Relaxed point defects in HfTi3Si4O16 (P-4m2)

Each is one defect in a periodic cell, named by the atoms that it adds and removes. Nearby atoms may have rearranged, and its site needn't be the most stable one. Unless it was free, the lattice is the bulk crystal's, which may come from another functional.

O in place of one Si atom (Hf4O65Si15Ti12, charge +2), loosely relaxed in r2SCAN:
96
Lattice="6.3646 6.3646 -5.9095 6.3646 -6.3646 -5.9095 -6.3646 6.3646 -5.9095" pbc="T T T"
O 6.365 5.138 -15.846
Ti 9.542 3.182 -14.769
Si 6.333 6.373 -14.789
O 5.123 3.184 -14.429
O 7.544 3.182 -14.409
O 5.108 6.354 -13.714
Si 6.317 3.182 -13.341
Ti 3.187 6.515 -13.242
O 9.49 1.971 -12.952
O 3.192 2.136 -12.963
O 3.189 4.227 -12.961
O 3.218 8.357 -12.896
O 6.3 2.013 -12.231
O 6.301 4.352 -12.232
O 3.051 3.18 -12.135
Si 9.413 3.183 -11.89
O 4.345 0.006 -11.454
O 4.346 6.358 -11.454
O 8.374 -0.013 -11.434
O 10.711 0.014 -11.436
O 2.02 0.055 -11.431
O 2.02 6.312 -11.432
O 8.259 3.183 -10.762
O 2.002 9.547 -10.722
O 4.361 3.184 -10.578
Ti -0.27 3.182 -10.533
Ti 6.283 3.182 -10.414
Si 3.194 0.02 -10.318
Si 9.543 -0.003 -10.324
Si 3.194 6.344 -10.319
Ti 0.043 9.547 -10.332
O -0.102 1.219 -9.957
O -0.101 5.146 -9.956
O 6.38 -1.235 -9.948
O 6.374 1.221 -9.935
O 6.374 5.143 -9.935
O -0.001 7.593 -9.936
O 1.58 3.183 -9.802
O 3.188 -1.222 -9.275
O 9.54 1.231 -9.258
O 3.189 7.587 -9.275
O 9.551 -1.215 -9.235
O 3.237 1.195 -9.206
O 3.236 5.17 -9.207
Si 6.387 -0.008 -8.875
Ti 9.491 3.183 -8.937
Si -0.032 6.358 -8.88
Ti 3.381 3.182 -8.802
O -1.179 3.182 -8.582
O 5.162 -3.182 -8.474
O 7.617 -3.183 -8.512
O 5.254 3.182 -8.48
O 1.384 3.173 -8.361
O 7.671 3.182 -8.441
O 1.205 0.023 -7.824
O 5.172 -0.037 -7.795
O 7.619 -0.006 -7.803
O 1.205 6.342 -7.825
O -1.257 6.377 -7.804
O 5.172 6.401 -7.795
Si 6.403 -3.182 -7.448
Ti 3.191 0.009 -7.413
Si -0.06 3.182 -7.44
Si 6.458 3.182 -7.386
Ti 3.191 6.356 -7.413
Ti -3.178 6.215 -7.333
O 3.126 -1.971 -7.043
O 3.281 1.968 -7.003
O -3.148 4.373 -6.987
O 3.279 4.395 -7.005
O -0.004 2.007 -6.36
O -0.003 4.358 -6.362
O 6.408 -4.329 -6.294
O 6.41 -2.035 -6.294
O 6.414 2.005 -6.302
O 6.415 4.36 -6.303
Hf 0.012 -0.003 -5.924
Hf 6.354 0.008 -5.907
Si -3.148 3.183 -5.874
Si 3.228 3.183 -5.941
Hf 0.012 6.367 -5.924
Hf 6.354 6.357 -5.908
O 2.01 0.013 -5.525
O 4.346 -0.015 -5.527
O 4.256 -3.181 -4.885
O 2 3.183 -4.876
O -1.927 3.183 -4.828
O 4.413 3.184 -4.831
Ti 0.013 3.182 -4.457
Si 3.179 0.003 -4.415
O 0.016 1.235 -4.039
O 3.176 -1.23 -3.349
O 3.187 1.217 -3.328
Ti 3.217 3.183 -3.137
Si 0.022 0.009 -2.966
O 1.254 0.008 -1.894

O in place of one Si atom (Hf4O65Si15Ti12, charge +4, atomic moments summing to 1.7 μB), loosely relaxed in r2SCAN:
96
Lattice="6.3646 6.3646 -5.9095 6.3646 -6.3646 -5.9095 -6.3646 6.3646 -5.9095" pbc="T T T"
O 6.342 5.154 -15.834
O 5.153 3.139 -14.461
O 7.562 3.197 -14.391
O 3.204 4.834 -14.007
O 5.13 6.432 -13.69
Si 6.322 3.166 -13.343
Ti 3.191 6.644 -13.083
O 9.515 1.967 -12.963
O 3.418 2.247 -12.851
O 3.225 8.475 -12.864
O 6.365 2.007 -12.219
O 6.248 4.325 -12.21
Si 9.451 3.172 -11.903
O 3.14 3.053 -11.799
Hf 0.013 12.708 -11.816
O 4.362 0.015 -11.418
O 8.387 0.038 -11.44
O 2.041 0.114 -11.429
O 10.734 0.065 -11.417
O 2.042 6.299 -11.426
O 4.336 6.336 -11.442
O 4.064 3 -10.813
O 8.288 3.166 -10.768
O 1.975 9.582 -10.699
Ti -0.283 3.177 -10.563
Si 9.551 0.128 -10.357
Ti 6.448 3.162 -10.448
Si 3.199 0.047 -10.298
Si 3.198 6.305 -10.282
Ti 0.024 9.536 -10.316
O -0.058 1.243 -9.95
O -0.083 5.123 -9.964
O 6.445 -1.224 -9.911
O 6.371 1.235 -9.944
O 6.374 5.108 -9.942
O 0.036 7.569 -9.934
O 1.526 3.179 -9.618
O 9.458 -1.355 -9.476
O 3.187 7.552 -9.253
O 3.172 -1.189 -9.246
O 3.228 1.229 -9.192
O 9.544 1.195 -9.172
O 3.257 5.098 -9.212
Ti 3.181 -3.177 -8.866
Si -0.023 0.031 -8.866
Si 6.399 0.015 -8.857
Si -0.012 6.334 -8.874
Ti 3.378 3.166 -8.675
O -1.192 3.191 -8.557
O 5.25 3.17 -8.582
O 7.64 -3.258 -8.513
O 5.184 -3.183 -8.48
O 7.656 3.183 -8.459
O 1.358 3.224 -8.238
O 1.215 0.031 -7.803
O 5.163 -0.03 -7.799
O 7.612 0.086 -7.77
O 1.229 6.286 -7.819
O -1.229 6.364 -7.786
O 5.167 6.368 -7.792
Si 6.43 -3.195 -7.449
Ti 3.201 -0.021 -7.416
Si -0.131 3.18 -7.369
Si 6.418 3.18 -7.414
Ti 3.205 6.371 -7.417
Ti -3.163 6.3 -7.288
O 3.153 -1.973 -7.033
O 3.299 1.968 -7.01
O 3.3 4.383 -6.952
O -3.159 4.451 -6.962
O 6.395 -4.335 -6.292
O 6.436 -2.038 -6.307
O -0.077 2.002 -6.303
O 6.383 2.011 -6.312
O -0.037 4.345 -6.288
O 6.365 4.354 -6.318
Hf 0.022 -0.009 -5.913
Hf 6.355 0.014 -5.914
Si 3.218 3.148 -5.909
Hf 0.013 6.355 -5.91
Si -3.17 3.287 -5.829
O 2.014 0.002 -5.506
O 4.355 -0.022 -5.513
O 4.255 -3.221 -4.863
O 1.981 3.057 -4.87
O 4.396 3.082 -4.805
O -1.967 3.223 -4.765
Si 3.188 -0.056 -4.411
Ti -0.005 3.162 -4.4
O -0.003 1.2 -4.028
O 3.183 -1.289 -3.363
O 3.202 1.12 -3.251
Ti 3.205 2.994 -3.136
Ti 3.155 -3.149 -2.953
Si 0.025 -0.025 -2.957
O 1.258 -0.006 -1.883

O in place of one Si atom (Hf4O65Si15Ti12, charge -2), loosely relaxed in r2SCAN:
96
Lattice="6.3646 6.3646 -5.9095 6.3646 -6.3646 -5.9095 -6.3646 6.3646 -5.9095" pbc="T T T"
O 6.295 5.191 -15.714
O 5.331 6.079 -15.085
O 5.133 3.192 -14.362
O 7.566 3.178 -14.41
O 5.064 5.982 -13.69
Si 6.373 3.178 -13.315
Ti 3.112 6.335 -13.282
O 3.174 1.943 -12.871
O 9.536 1.96 -12.926
O 3.108 4.341 -12.937
O 3.181 8.325 -12.898
O 6.377 1.978 -12.248
O 6.443 4.317 -12.184
Hf 0.029 0.094 -11.755
Si 3.204 3.174 -11.814
Si 9.529 3.156 -11.82
Si 3.165 9.539 -11.82
O 4.388 6.319 -11.487
O 2.032 -0.065 -11.438
O 4.372 -0.007 -11.403
O 8.388 0.022 -11.403
O 10.727 0.01 -11.44
O 2.026 6.371 -11.435
O 4.449 3.202 -10.773
O 8.339 3.141 -10.704
O 2.029 3.254 -10.721
O 1.955 9.575 -10.733
Ti 0.021 3.088 -10.434
Si 3.227 6.361 -10.351
Si 3.178 0.002 -10.308
Si 9.579 -0.026 -10.306
Ti 6.375 3.2 -10.325
Ti -0.039 9.539 -10.321
O 0.204 1.414 -10.111
O 6.369 -1.216 -9.933
O 6.365 1.237 -9.927
O 6.384 5.144 -9.924
O 0.032 5.171 -9.944
O 0.001 7.618 -9.9
O 9.397 -1.262 -9.267
O 3.176 -1.222 -9.256
O 3.19 1.257 -9.297
O 3.229 5.167 -9.252
O 3.211 7.594 -9.296
O 9.571 1.169 -9.203
Ti 3.165 -3.155 -8.879
Si 6.334 0.013 -8.861
Ti -3.15 3.164 -8.86
Ti 3.158 3.172 -8.862
Si 0.021 6.357 -8.868
Ti 9.517 -3.183 -8.848
O 7.557 -3.195 -8.542
O 5.126 -3.135 -8.536
O -1.218 3.174 -8.486
O 5.163 3.224 -8.468
O 1.272 3.223 -8.423
O 7.589 3.201 -8.441
O 5.138 0.017 -7.796
O 7.572 0.026 -7.803
O -1.204 6.348 -7.794
O 1.248 6.359 -7.802
O 5.149 6.367 -7.812
O 1.319 0.028 -7.692
Si 6.343 -3.131 -7.478
Si 0.005 3.162 -7.434
Si 6.363 3.231 -7.373
Ti -3.17 6.344 -7.358
Ti 3.216 6.361 -7.388
Ti 3.021 0.002 -7.345
O 3.158 -2 -6.984
O 3.216 1.996 -6.996
O -3.173 4.378 -6.995
O 3.204 4.423 -6.968
O 6.322 -4.346 -6.452
O 6.384 -1.975 -6.379
O -0.06 1.98 -6.347
O 6.352 2.041 -6.282
O -0.004 4.337 -6.315
O 6.36 4.4 -6.244
Hf 0.085 -0.021 -6
Hf 6.34 0 -5.908
Si 3.175 3.189 -5.913
Hf 0.023 6.354 -5.905
O 2.014 0.005 -5.403
O 4.386 0.012 -5.442
O 1.941 3.14 -4.864
O 4.369 -3.21 -4.832
O -1.983 3.185 -4.844
O 4.36 3.2 -4.791
Ti -0.019 3.172 -4.474
Si 3.223 -0.003 -4.358
O -0.02 1.231 -4.033
O 3.204 -1.227 -3.302
O 3.203 1.215 -3.292
Si 0.012 0.012 -2.961
O 1.238 0.004 -1.894

O in place of one Si atom (Hf4O65Si15Ti12, charge -4), loosely relaxed in r2SCAN:
96
Lattice="6.3646 6.3646 -5.9095 6.3646 -6.3646 -5.9095 -6.3646 6.3646 -5.9095" pbc="T T T"
O 6.374 5.113 -15.84
Si 6.362 6.349 -14.796
O 5.18 3.194 -14.405
O 7.618 3.183 -14.37
Ti 3.204 3.175 -14.094
O 5.161 6.347 -13.717
Si 6.385 3.179 -13.321
Ti 3.196 6.295 -13.35
O 3.306 1.831 -12.894
O 9.585 1.962 -12.901
O 3.206 4.505 -12.866
O 3.193 8.325 -12.91
O 6.364 1.989 -12.248
O 6.361 4.366 -12.243
Hf 0.021 6.348 -11.824
Hf 6.364 6.351 -11.83
O 10.719 -0.092 -11.449
O 2 -0.022 -11.411
O 4.402 -0.049 -11.381
O 8.38 -0.015 -11.442
O 1.993 6.426 -11.371
O 4.384 6.388 -11.408
O 1.712 2.587 -11.12
O 8.373 3.181 -10.754
O 2.007 9.562 -10.735
O 4.468 3.163 -10.577
O 2.107 3.807 -10.526
Ti 0.106 3.193 -10.39
Ti -0.04 9.552 -10.399
Si 3.191 0.035 -10.345
Si 9.553 -0.035 -10.33
Ti 6.193 3.18 -10.329
Si 3.205 6.406 -10.331
O -0.082 1.174 -9.962
O 6.42 -1.245 -9.95
O 6.383 1.196 -9.929
O -0.056 5.19 -9.941
O 6.385 5.165 -9.939
O -0.007 7.621 -9.932
O 3.174 -1.182 -9.255
O 9.575 1.213 -9.303
O 3.224 7.637 -9.269
O 9.547 -1.22 -9.249
O 3.202 1.223 -9.245
O 3.27 5.262 -9.18
Si 6.382 -0.025 -8.882
Ti 3.26 3.25 -8.933
Si 0.01 6.392 -8.88
O 5.144 -3.109 -8.521
O 1.22 3.092 -8.49
O -1.234 3.175 -8.476
O 7.647 3.176 -8.482
O 7.59 -3.224 -8.447
O 5.201 3.204 -8.387
O 1.226 0.004 -7.828
O 5.158 -0.026 -7.821
O 7.589 -0.021 -7.807
O 5.157 6.327 -7.814
O -1.191 6.363 -7.806
O 1.251 6.387 -7.838
Ti -3.164 6.414 -7.47
Si 6.334 -3.199 -7.428
Ti 3.191 0.027 -7.414
Si -0.006 3.161 -7.443
Si 6.465 3.18 -7.4
Ti 3.213 6.361 -7.385
O 3.204 -1.969 -7.014
O 3.199 1.935 -6.997
O -3.17 4.405 -7.015
O 3.164 4.378 -7.039
O 6.13 -4.422 -6.425
O 0.006 4.368 -6.375
O 6.394 -2.024 -6.325
O -0.041 1.991 -6.337
O 6.468 1.984 -6.331
O 6.49 4.368 -6.323
Si 3.211 -3.178 -5.912
Si -3.162 3.189 -5.946
Si 3.196 3.171 -5.935
Hf 0.002 6.369 -5.926
O 2.01 0.003 -5.531
O 4.367 0.017 -5.542
O 1.896 3.173 -4.987
O 4.521 3.196 -5.027
O -1.942 3.211 -4.863
O 4.424 -3.145 -4.838
Ti 0.071 3.183 -4.508
Si 3.193 0.018 -4.432
O -0.002 1.244 -4.024
O 3.197 -1.21 -3.378
O 3.196 1.216 -3.367
Ti 3.201 -3.185 -3.021
Si 0.007 0.013 -2.971
Ti -3.171 3.217 -2.99
O 1.224 0.028 -1.911
Hf 0.012 0.005 -0.011

O in place of one Si atom (Hf4O65Si15Ti12, charge -6), loosely relaxed in r2SCAN:
96
Lattice="6.3646 6.3646 -5.9095 6.3646 -6.3646 -5.9095 -6.3646 6.3646 -5.9095" pbc="T T T"
O 6.383 5.145 -15.815
Ti 3.185 9.508 -14.746
O 5.215 3.135 -14.426
O 7.655 3.163 -14.355
Ti 3.022 3.264 -14.013
O 5.217 6.498 -13.734
Si 6.401 3.172 -13.33
Ti 3.251 6.238 -13.292
O 1.681 3.962 -12.981
O 9.583 1.962 -12.872
O 3.81 4.615 -12.88
O 3.217 8.353 -12.9
O 3.21 1.813 -12.832
O 6.431 4.381 -12.273
O 6.382 1.981 -12.244
Hf 0.023 0.028 -11.825
Hf 6.366 -0.002 -11.799
Si 9.531 3.17 -11.783
Hf 0.019 6.31 -11.812
Hf 6.357 6.348 -11.84
O 1.993 -0.067 -11.38
O 4.404 -0.055 -11.357
O 8.382 0.017 -11.399
O 2.018 6.327 -11.403
O 4.391 6.474 -11.382
O 10.755 0.009 -11.346
O 1.944 9.549 -10.77
O 1.846 3.175 -10.709
O 4.502 3.155 -10.746
O 8.302 3.155 -10.734
Si 3.191 -0.043 -10.322
Si 9.545 -0.03 -10.28
Ti -0.002 3.193 -10.316
Ti 6.274 3.162 -10.277
Si 3.2 6.393 -10.321
Ti -0.053 9.54 -10.334
O 6.408 -1.244 -9.91
O 0.049 1.219 -9.947
O 6.38 1.193 -9.913
O 6.358 5.113 -9.917
O 0.027 5.15 -9.891
O 0.051 7.571 -9.935
Ti 3.146 3.169 -9.492
O 3.189 1.19 -9.277
O 3.215 5.159 -9.278
O 3.188 -1.241 -9.233
O 9.485 -1.242 -9.231
O 9.529 1.201 -9.238
O 3.181 7.593 -9.24
Si 0.057 0.019 -8.872
Si 6.368 -0.024 -8.853
Si 6.339 6.344 -8.873
Ti 3.291 -3.179 -8.819
Si 0.036 6.379 -8.849
O -1.194 3.17 -8.489
O 5.194 3.162 -8.47
O 5.168 -3.125 -8.398
O 1.243 3.188 -8.427
O 7.617 3.171 -8.445
O 1.275 0.022 -7.808
O 5.13 -0.011 -7.807
O 7.554 0.021 -7.768
O -1.182 6.375 -7.8
O 1.259 6.363 -7.792
O 5.134 6.368 -7.791
Ti -3.171 6.459 -7.457
Si 6.543 -3.101 -7.376
Si 0.018 3.189 -7.411
Si 6.385 3.17 -7.395
Ti 3.205 0.058 -7.333
Ti 3.196 6.309 -7.334
O -3.149 4.398 -6.992
O 3.179 -1.957 -6.927
O 3.23 1.878 -6.902
O 3.247 4.502 -6.888
O -0.061 4.393 -6.357
O 6.394 -4.366 -6.344
O -0.032 2.001 -6.326
O 6.396 1.971 -6.326
O 6.402 4.383 -6.34
O 5.953 -2.03 -6.206
Si -3.18 3.192 -5.905
Si 3.224 3.183 -5.94
O 1.995 -0.008 -5.475
O 4.373 0.031 -5.471
O 1.882 3.194 -5.076
O 4.521 3.182 -4.982
O -1.984 3.181 -4.791
O 4.333 -3.276 -4.748
Ti 0.089 3.106 -4.469
Si 3.185 -0.002 -4.388
O -0.101 1.128 -4.091
O 3.199 -1.259 -3.373
O 3.188 1.183 -3.314
O 1.074 2.807 -2.877
O 1.197 -0.011 -1.913

O in place of one Si atom (Hf4O65Si15Ti12, charge +3, atomic moments summing to 0.9 μB), loosely relaxed in r2SCAN:
96
Lattice="6.3646 6.3646 -5.9095 6.3646 -6.3646 -5.9095 -6.3646 6.3646 -5.9095" pbc="T T T"
O 6.351 5.15 -15.834
O 5.173 3.129 -14.464
O 7.579 3.196 -14.383
O 3.206 4.796 -13.931
O 5.142 6.447 -13.685
Si 6.336 3.167 -13.341
Ti 3.192 6.609 -13.097
O 9.522 1.963 -12.95
O 3.421 2.249 -12.853
O 3.218 8.462 -12.875
O 6.374 2.01 -12.214
O 6.257 4.325 -12.207
Si 9.469 3.171 -11.891
O 3.141 3.055 -11.798
Hf 0.007 12.713 -11.81
O 4.359 0.009 -11.424
O 8.386 0.027 -11.432
O 10.727 0.042 -11.414
O 2.04 0.106 -11.432
O 2.039 6.295 -11.423
O 4.334 6.326 -11.442
O 4.066 2.996 -10.809
O 8.297 3.167 -10.761
O 1.973 9.578 -10.71
Ti -0.238 3.178 -10.544
Ti 6.45 3.164 -10.433
Si 3.199 0.034 -10.299
Si 9.549 0.094 -10.34
Si 3.196 6.308 -10.281
Ti 0.02 9.536 -10.32
O -0.073 1.231 -9.955
O -0.102 5.135 -9.963
O 6.424 -1.224 -9.914
O 6.364 1.233 -9.945
O 6.368 5.11 -9.937
O 0.042 7.574 -9.938
O 1.566 3.178 -9.697
O 9.409 -1.35 -9.442
O 3.174 -1.206 -9.253
O 3.186 7.561 -9.26
O 3.239 1.207 -9.187
O 9.549 1.194 -9.181
O 3.268 5.115 -9.201
Si -0.022 0.03 -8.865
Si 6.396 0.014 -8.856
Si -0.011 6.338 -8.877
Ti 3.325 3.159 -8.699
O 5.229 3.169 -8.586
O 7.622 -3.268 -8.524
O 5.174 -3.183 -8.472
O -1.192 3.188 -8.548
O 7.644 3.181 -8.467
O 1.352 3.255 -8.271
O 1.222 0.021 -7.805
O 5.16 -0.037 -7.795
O 7.601 0.101 -7.77
O 1.227 6.304 -7.818
O -1.227 6.371 -7.785
O 5.168 6.38 -7.786
Si 6.425 -3.194 -7.45
Ti 3.2 -0.016 -7.41
Si -0.099 3.181 -7.384
Si 6.401 3.182 -7.424
Ti 3.203 6.361 -7.408
Ti -3.164 6.299 -7.303
O 3.16 -1.972 -7.021
O 3.286 1.968 -7.01
O -3.162 4.443 -6.969
O 3.294 4.382 -6.953
O 6.401 -4.332 -6.29
O 6.439 -2.036 -6.307
O -0.053 2.007 -6.306
O 6.363 2.019 -6.313
O -0.028 4.347 -6.297
O 6.365 4.359 -6.329
Hf 0.019 -0.004 -5.92
Hf 6.355 0.015 -5.911
Si 3.216 3.15 -5.909
Hf 0.013 6.353 -5.911
Si -3.17 3.272 -5.841
O 2.009 0 -5.496
O 4.349 -0.003 -5.513
O 4.275 -3.216 -4.853
O 1.98 3.065 -4.871
O 4.396 3.102 -4.806
O -1.964 3.215 -4.778
Si 3.187 -0.038 -4.403
Ti 0.004 3.163 -4.412
O -0.016 1.197 -4.034
O 3.186 -1.277 -3.356
O 3.203 1.137 -3.247
Ti 3.211 3.04 -3.117
Ti 3.165 -3.158 -2.954
Si 0.02 -0.02 -2.956
Ti -3.18 3.184 -2.957
O 1.256 0 -1.887

O in place of one Si atom (Hf4O65Si15Ti12, charge +1, atomic moments summing to 0.9 μB), loosely relaxed in r2SCAN:
96
Lattice="6.3646 6.3646 -5.9095 6.3646 -6.3646 -5.9095 -6.3646 6.3646 -5.9095" pbc="T T T"
O 6.367 5.147 -15.835
Ti 9.529 3.182 -14.769
Si 6.333 6.382 -14.785
O 5.134 3.183 -14.446
O 7.537 3.182 -14.401
O 5.108 6.359 -13.715
Si 6.305 3.182 -13.331
Ti 3.186 6.496 -13.248
O 3.119 2.127 -13.067
O 3.119 4.239 -13.065
O 9.476 1.972 -12.949
O 3.238 8.34 -12.873
O 6.286 2.005 -12.239
O 2.87 3.182 -12.248
O 6.286 4.36 -12.239
Si 9.395 3.183 -11.877
Hf 12.721 -0.002 -11.814
O 4.343 0.019 -11.455
O 4.344 6.345 -11.455
O 8.372 -0.001 -11.437
O 10.713 0.035 -11.439
O 2.02 0.071 -11.426
O 2.021 6.296 -11.427
O 8.263 3.183 -10.736
O 2.018 9.547 -10.707
Ti -0.252 3.182 -10.54
O 4.384 3.183 -10.52
Ti 6.173 3.182 -10.375
Si 3.196 0.026 -10.318
Si 9.543 0.007 -10.331
Si 3.196 6.338 -10.318
Ti 0.036 9.547 -10.309
O 6.372 -1.229 -9.95
O -0.102 1.219 -9.962
O -0.102 5.147 -9.962
O 6.367 1.22 -9.928
O 6.368 5.144 -9.928
O 0.002 7.583 -9.925
O 1.585 3.183 -9.802
O 3.186 -1.217 -9.274
O 9.554 -1.212 -9.264
O 9.547 1.229 -9.255
O 3.187 7.582 -9.274
O 3.248 1.193 -9.203
O 3.248 5.171 -9.203
Si 6.384 -0.006 -8.874
Ti 9.495 3.183 -8.95
Si -0.032 6.348 -8.875
Ti 3.464 3.182 -8.841
O 7.56 -3.183 -8.567
O -1.155 3.182 -8.589
O 5.126 -3.182 -8.461
O 1.418 3.174 -8.361
O 5.309 3.182 -8.397
O 7.732 3.182 -8.373
O 1.206 0.033 -7.824
O 5.175 -0.038 -7.789
O 7.616 0.005 -7.804
O 1.206 6.332 -7.824
O -1.257 6.372 -7.805
O 5.175 6.403 -7.789
Si 6.383 -3.182 -7.461
Ti 3.191 0.011 -7.412
Si -0.031 3.182 -7.447
Ti 3.191 6.354 -7.412
Si 6.512 3.182 -7.335
Ti -3.18 6.234 -7.339
O 3.111 -1.972 -7.04
O 3.299 1.953 -6.988
O -3.128 4.389 -6.964
O 3.296 4.41 -6.99
O 0.006 2.006 -6.362
O 0.006 4.359 -6.364
O 6.41 -4.329 -6.308
O 6.413 -2.036 -6.308
O 6.449 2.001 -6.26
O 6.449 4.364 -6.26
Hf 0.009 -0.008 -5.922
Hf 6.357 0.002 -5.905
Si -3.135 3.183 -5.872
Si 3.241 3.182 -5.948
Hf 0.009 6.372 -5.922
O 2.009 0.001 -5.528
O 4.348 -0.036 -5.53
O 4.266 -3.181 -4.897
O 2.007 3.183 -4.888
O -1.917 3.183 -4.822
O 4.423 3.184 -4.835
Ti 0.025 3.182 -4.456
Si 3.179 -0.006 -4.422
O 0.009 1.229 -4.041
O 3.189 1.214 -3.356
O 3.183 -1.228 -3.345
Ti 3.204 3.183 -3.136
Si 0.02 0.007 -2.965
O 1.251 -0.004 -1.895

O in place of one Si atom (Hf4O65Si15Ti12, charge +5, atomic moments summing to 2.6 μB), loosely relaxed in r2SCAN:
96
Lattice="6.3646 6.3646 -5.9095 6.3646 -6.3646 -5.9095 -6.3646 6.3646 -5.9095" pbc="T T T"
O 6.333 5.163 -15.838
O 5.13 3.156 -14.455
O 7.547 3.194 -14.401
O 3.209 4.889 -14.089
O 5.111 6.405 -13.695
Si 6.312 3.166 -13.347
Ti 3.188 6.684 -13.06
O 9.508 1.97 -12.976
O 3.415 2.238 -12.85
O 3.234 8.493 -12.854
O 6.362 2.004 -12.226
O 6.243 4.323 -12.214
Si 9.436 3.173 -11.914
O 3.14 3.051 -11.797
Hf 0.021 12.703 -11.827
O 4.366 0.019 -11.41
O 8.385 0.048 -11.448
O 2.043 0.12 -11.424
O 10.748 0.095 -11.419
O 2.04 6.306 -11.422
O 4.34 6.335 -11.436
O 4.068 2.995 -10.815
O 8.282 3.162 -10.776
O 1.977 9.588 -10.685
Ti -0.313 3.179 -10.58
Ti 6.448 3.163 -10.463
Si 9.554 0.188 -10.384
Si 3.201 0.056 -10.293
Si 3.199 6.296 -10.28
Ti 0.027 9.534 -10.319
O -0.053 5.107 -9.963
O 6.461 -1.225 -9.911
O 6.377 1.24 -9.944
O -0.035 1.259 -9.945
O 6.374 5.105 -9.945
O 0.024 7.562 -9.93
O 9.506 -1.349 -9.52
O 1.474 3.168 -9.538
O 3.173 -1.175 -9.235
O 3.214 1.248 -9.194
O 9.537 1.203 -9.164
O 3.234 5.074 -9.225
O 3.189 7.535 -9.245
Ti 3.18 -3.176 -8.866
Si -0.026 0.032 -8.866
Si 6.407 0.017 -8.86
Si -0.013 6.327 -8.872
Ti 3.424 3.162 -8.658
O -1.201 3.196 -8.564
O 5.267 3.169 -8.575
O 5.2 -3.185 -8.489
O 7.664 -3.232 -8.498
O 7.668 3.184 -8.447
O 1.347 3.2 -8.198
O 1.207 0.041 -7.802
O 5.171 -0.019 -7.804
O 7.626 0.056 -7.768
O 1.229 6.273 -7.82
O -1.233 6.356 -7.786
O 5.165 6.355 -7.799
Si 6.437 -3.196 -7.45
Ti 3.202 -0.025 -7.411
Si 6.437 3.179 -7.401
Ti 3.205 6.378 -7.427
Si -0.191 3.177 -7.341
Ti -3.162 6.304 -7.272
O 3.148 -1.976 -7.046
O 3.309 1.966 -7.008
O 3.307 4.381 -6.953
O -3.157 4.459 -6.954
O 6.393 -4.338 -6.296
O 6.425 -2.036 -6.309
O -0.105 1.984 -6.303
O 6.401 2.005 -6.311
O -0.045 4.347 -6.281
O 6.365 4.352 -6.309
Hf 0.029 -0.018 -5.904
Hf 6.352 0.018 -5.912
Si 3.218 3.147 -5.908
Hf 0.011 6.356 -5.91
Si -3.173 3.305 -5.817
O 2.016 0 -5.516
O 4.363 -0.041 -5.516
O 4.244 -3.231 -4.874
O 1.983 3.053 -4.867
O 4.399 3.067 -4.81
O -1.97 3.232 -4.753
Si 3.189 -0.076 -4.425
Ti -0.013 3.162 -4.393
O 0.01 1.201 -4.022
O 3.182 -1.302 -3.377
O 3.203 1.097 -3.258
Ti 3.207 2.938 -3.154
Ti 3.146 -3.14 -2.952
Si 0.031 -0.029 -2.956
O 1.263 -0.005 -1.879

O in place of one Si atom (Hf4O65Si15Ti12, charge -1, atomic moments summing to 0.9 μB), loosely relaxed in r2SCAN:
96
Lattice="6.3646 6.3646 -5.9095 6.3646 -6.3646 -5.9095 -6.3646 6.3646 -5.9095" pbc="T T T"
O 6.322 5.261 -15.602
O 5.375 6.059 -15.059
O 5.151 3.189 -14.384
O 7.561 3.16 -14.423
O 5.135 5.977 -13.739
Si 6.376 3.173 -13.314
Ti 3.064 6.359 -13.292
O 3.176 1.965 -12.886
O 9.54 1.957 -12.927
O 3.154 4.372 -12.939
O 3.18 8.323 -12.899
O 6.368 1.976 -12.249
O 6.432 4.322 -12.189
Hf 0.007 0.101 -11.79
Si 3.205 3.187 -11.817
Si 9.526 3.158 -11.823
Si 3.166 9.539 -11.819
O 4.394 6.334 -11.514
O 2.029 6.371 -11.452
O 1.998 -0.044 -11.42
O 4.344 0 -11.415
O 8.358 0.036 -11.416
O 10.719 0.002 -11.422
O 4.438 3.202 -10.761
O 8.336 3.146 -10.702
O 2.013 3.233 -10.737
O 1.953 9.558 -10.732
Ti 0.01 3.091 -10.426
Si 3.238 6.361 -10.368
Si 3.16 0.005 -10.306
Si 9.533 -0.002 -10.328
Ti 6.366 3.197 -10.316
Ti -0.017 9.44 -10.314
O 0.109 1.386 -10.093
O 0.028 5.153 -9.951
O 6.357 -1.209 -9.943
O 6.353 1.24 -9.927
O 6.381 5.149 -9.926
O 0.007 7.583 -9.908
O 3.165 -1.229 -9.265
O 9.448 -1.24 -9.278
O 3.186 1.252 -9.284
O 3.228 5.166 -9.268
O 3.215 7.586 -9.301
O 9.567 1.175 -9.205
Ti 3.179 -3.155 -8.876
Si 6.316 0.015 -8.869
Ti -3.158 3.181 -8.858
Ti 3.162 3.167 -8.862
Si 0.019 6.323 -8.863
O 7.572 -3.166 -8.542
O 5.137 -3.141 -8.54
O -1.226 3.168 -8.481
O 5.167 3.23 -8.456
O 1.264 3.207 -8.44
O 7.588 3.208 -8.426
O 5.139 0.012 -7.788
O 7.571 0.023 -7.819
O -1.208 6.343 -7.795
O 1.245 6.351 -7.81
O 5.152 6.368 -7.808
O 1.315 0.032 -7.68
Si 6.354 -3.13 -7.483
Si 0.005 3.152 -7.435
Si 6.363 3.241 -7.353
Ti 3.205 6.361 -7.413
Ti 3.023 0.007 -7.344
Ti -3.178 6.352 -7.35
O 3.151 -2.004 -6.996
O 3.221 2.002 -6.994
O -3.178 4.384 -6.986
O 3.198 4.431 -6.973
O 6.35 -4.345 -6.459
O 6.383 -1.978 -6.379
O -0.054 1.969 -6.347
O 6.36 2.033 -6.271
O -0.002 4.328 -6.315
O 6.355 4.394 -6.201
Hf 0.109 -0.022 -5.955
Hf 6.336 -0.019 -5.924
Si 3.188 3.199 -5.915
Hf -0.004 6.352 -5.914
O 2.028 0.002 -5.389
O 4.395 0.009 -5.437
O 1.961 3.153 -4.855
O 4.368 -3.195 -4.837
O -1.982 3.183 -4.843
O 4.38 3.2 -4.793
Ti -0.016 3.18 -4.481
Si 3.236 -0.002 -4.348
O -0.005 1.235 -4.028
O 3.209 -1.223 -3.291
O 3.214 1.219 -3.29
Si 0.014 0.014 -2.959
Ti 3.156 3.176 -2.952
O 1.238 0.001 -1.893
